Relaxed surfaces of V9B22Ir2Os3 (P-6m2)

Miller indices refer to the conventional cell with roughly a = 3.0 Å, c = 41.1 Å. A slab's termination, or an adsorbate's site, needn't be the most stable one. Unless it was free, the lattice is the bulk crystal's, which may come from another functional.

A (0001) slab (66 B, 6 Ir, 9 Os and 27 V atoms), relaxed in r2SCAN with the first 87 atoms held:
108
Lattice="2.9617 0 0 1.4808 7.6946 0 0 0 55.538" pbc="T T F"
B 2.962 1.71 12.819
B 1.481 4.275 12.819
B 2.962 6.84 12.819
Os 0 0 14.217
Os 1.481 2.565 14.217
Os 2.962 5.13 14.217
B 2.962 1.71 15.616
B 1.481 4.275 15.616
B 2.962 6.84 15.616
Os 0 0 17.044
Os 1.481 2.565 17.044
Os 2.962 5.13 17.044
B 2.962 1.71 18.415
B 1.481 4.275 18.415
B 2.962 6.84 18.415
Ir 0 0 19.842
Ir 1.481 2.565 19.842
Ir 2.962 5.13 19.842
B 2.962 1.71 21.155
B 1.481 4.275 21.155
B 2.962 6.84 21.155
V 0 0 22.661
V 1.481 2.565 22.661
V 2.962 5.13 22.661
B 1.481 0.855 24.083
B 2.962 1.71 24.108
B 2.962 3.42 24.083
B 1.481 4.275 24.108
B 1.481 5.985 24.083
B 2.962 6.84 24.108
V 0 0 25.647
V 1.481 2.565 25.647
V 2.962 5.13 25.647
B 1.481 0.855 27.144
B 2.962 1.71 27.137
B 2.962 3.42 27.144
B 1.481 4.275 27.137
B 1.481 5.985 27.144
B 2.962 6.84 27.137
V 0 0 28.659
V 1.481 2.565 28.659
V 2.962 5.13 28.659
B 1.481 0.855 30.167
B 2.962 1.71 30.169
B 2.962 3.42 30.167
B 1.481 4.275 30.169
B 1.481 5.985 30.167
B 2.962 6.84 30.169
V 0 0 31.682
V 1.481 2.565 31.682
V 2.962 5.13 31.682
B 1.481 0.855 33.194
B 2.962 1.71 33.194
B 2.962 3.42 33.194
B 1.481 4.275 33.194
B 1.481 5.985 33.194
B 2.962 6.84 33.194
V 0 0 34.706
V 1.481 2.565 34.706
V 2.962 5.13 34.706
B 1.481 0.855 36.219
B 2.962 1.71 36.219
B 2.962 3.42 36.219
B 1.481 4.275 36.219
B 1.481 5.985 36.219
B 2.962 6.84 36.219
V 0 0 37.731
V 1.481 2.565 37.731
V 2.962 5.13 37.731
B 1.481 0.855 39.246
B 2.962 1.71 39.244
B 2.962 3.42 39.246
B 1.481 4.275 39.244
B 1.481 5.985 39.246
B 2.962 6.84 39.244
V 0 0 40.754
V 1.481 2.565 40.754
V 2.962 5.13 40.754
B 1.481 0.855 42.269
B 2.962 1.71 42.276
B 2.962 3.42 42.269
B 1.481 4.275 42.276
B 1.481 5.985 42.269
B 2.962 6.84 42.276
V 0 0 43.766
V 1.481 2.565 43.766
V 2.962 5.13 43.766
B 2.96 6.787 7.458
Ir 1.481 2.646 8.63
Ir 2.961 5.109 8.598
Ir 1.48 7.673 8.601
B 2.962 1.725 9.89
B 1.481 4.323 9.93
B 2.962 6.805 10.015
Os 2.962 0.015 11.393
Os 1.481 2.568 11.394
Os 2.961 5.115 11.408
B 1.481 0.859 45.349
B 2.962 1.703 45.31
B 2.962 3.421 45.286
B 1.481 4.274 45.286
B 1.481 5.992 45.309
B 2.962 6.836 45.348
V 0 0 46.673
V 1.481 2.594 46.743
V 2.962 5.103 46.743
B 2.962 3.491 48.143
B 1.481 4.207 48.143
